Relaxed surfaces of ZnTe4Cd3 (P3m1)

Miller indices refer to the conventional cell with roughly a = 4.5 Å, c = 14.8 Å. A slab's termination, or an adsorbate's site, needn't be the most stable one. Unless it was free, the lattice is the bulk crystal's, which may come from another functional.

A (11-20) slab (15 Cd, 20 Te and 5 Zn atoms), relaxed in r2SCAN+rVV10:
40
Lattice="7.823 0 0 0 14.9346 0 0 0 23.4132" pbc="T T F"
Te 6.371 2.636 6.942
Te 1.458 6.511 6.878
Te 6.353 10.373 6.891
Te 1.358 14.218 7.293
Cd 0.856 3.94 7.674
Cd 6.977 7.802 7.655
Cd 0.828 11.572 7.784
Zn 6.912 0.331 7.937
Cd 5.304 3.614 9.336
Cd 2.558 7.37 9.306
Cd 5.28 11.256 9.332
Te 2.634 2.669 9.419
Te 5.247 6.461 9.39
Te 2.631 10.225 9.412
Zn 2.567 0.001 9.504
Te 5.181 14.113 9.543
Te 6.522 2.641 11.707
Cd 1.34 3.65 11.707
Te 1.341 6.478 11.707
Cd 6.505 7.447 11.707
Te 6.508 10.285 11.707
Cd 1.355 11.244 11.707
Te 1.303 14.101 11.707
Zn 6.532 14.906 11.707
Zn 2.567 0.001 13.909
Te 5.181 14.113 13.871
Te 2.634 2.669 13.994
Te 5.247 6.461 14.023
Te 2.631 10.225 14.001
Cd 5.304 3.614 14.078
Cd 2.558 7.37 14.107
Cd 5.28 11.256 14.082
Zn 6.912 0.331 15.476
Cd 0.828 11.572 15.629
Cd 0.856 3.94 15.739
Cd 6.977 7.802 15.758
Te 1.358 14.218 16.121
Te 6.371 2.636 16.471
Te 1.458 6.511 16.535
Te 6.353 10.373 16.522

A (10-10) slab (9 Cd, 12 Te and 3 Zn atoms), relaxed in r2SCAN+rVV10 with the first 8 atoms held:
24
Lattice="4.5166 0 0 0 14.9346 0 0 0 23.5068" pbc="T T F"
Zn 0 0.038 11.102
Te 0 2.68 11.102
Cd 0 7.538 11.102
Te 0 10.349 11.102
Cd 2.258 3.705 12.405
Te 2.258 6.514 12.405
Cd 2.258 11.378 12.405
Te 2.258 14.198 12.405
Te 2.258 2.764 6.944
Te 2.258 10.543 6.876
Cd 2.258 8.002 7.804
Zn 2.258 0.466 7.988
Cd 0 3.563 8.405
Te 0 6.499 8.447
Cd 0 11.208 8.399
Te 0 14.14 8.599
Zn 2.258 0.044 14.956
Te 2.258 10.301 15.039
Te 2.258 2.771 15.073
Cd 2.258 7.378 15.108
Cd 0 11.804 15.59
Cd 0 4.246 15.722
Te 0 14.418 16.249
Te 0 6.777 16.656

A (11-21) slab (15 Cd, 20 Te and 5 Zn atoms), relaxed in r2SCAN+rVV10 with the first 16 atoms held:
40
Lattice="7.823 0 0 3.9115 15.1043 0 0 0 25.1229" pbc="T T F"
Te 9.127 5.428 10.507
Cd 6.519 6.44 10.66
Te 6.519 9.22 11.08
Cd 9.127 10.237 11.234
Te 9.127 13.026 11.656
Zn 6.519 13.791 11.772
Te 2.608 1.299 12.167
Cd 5.215 2.312 12.32
Te 5.215 5.091 12.74
Cd 2.608 6.102 12.893
Te 2.608 8.882 13.313
Cd 5.215 9.899 13.467
Te 5.215 12.688 13.889
Zn 10.431 13.453 14.004
Te 6.519 0.961 14.4
Cd 1.304 1.975 14.553
Te 9.11 13.331 7.405
Te 2.479 2.012 7.496
Zn 7.14 14.705 8.038
Te 5.41 5.91 8.121
Cd 4.748 3.253 8.408
Te 10.211 9.665 8.677
Cd 3.092 7.047 9.046
Cd 4.763 10.737 9.496
Te 5.159 13.467 9.536
Zn 10.322 14.154 9.465
Te 6.503 1.695 9.926
Cd 1.347 2.604 9.967
Te 1.259 4.766 15.004
Cd 6.397 5.59 15.212
Te 6.717 8.476 15.429
Zn 6.985 13.579 15.604
Cd 9.285 9.774 15.749
Te 9.262 12.504 16.183
Cd 4.775 2.025 16.298
Te 2.448 0.665 16.804
Cd 2.871 5.723 17.005
Cd 4.701 8.607 17.116
Te 5.278 4.489 17.53
Te 2.293 8.259 18.109
